Relaxed surfaces of Si3C2S2 (P-4m2)

Miller indices refer to the conventional cell with roughly a = 3.2 Å, c = 9.9 Å. A slab's termination, or an adsorbate's site, needn't be the most stable one. Unless it was free, the lattice is the bulk crystal's, which may come from another functional.

A (001) slab (4 C, 4 S and 6 Si atoms), relaxed in r2SCAN+rVV10:
14
Lattice="3.1872 0 0 0 3.1872 0 0 0 30.7442" pbc="T T F"
S 0 1.594 6.858
Si 1.594 1.594 8.241
C 1.594 0 9.314
Si 0 0 10.376
C 0 1.594 11.438
Si 1.594 1.594 12.51
S 1.594 0 13.893
S 0 1.594 16.851
Si 1.594 1.594 18.234
C 1.594 0 19.307
Si 0 0 20.368
C 0 1.594 21.43
Si 1.594 1.594 22.503
S 1.594 0 23.886
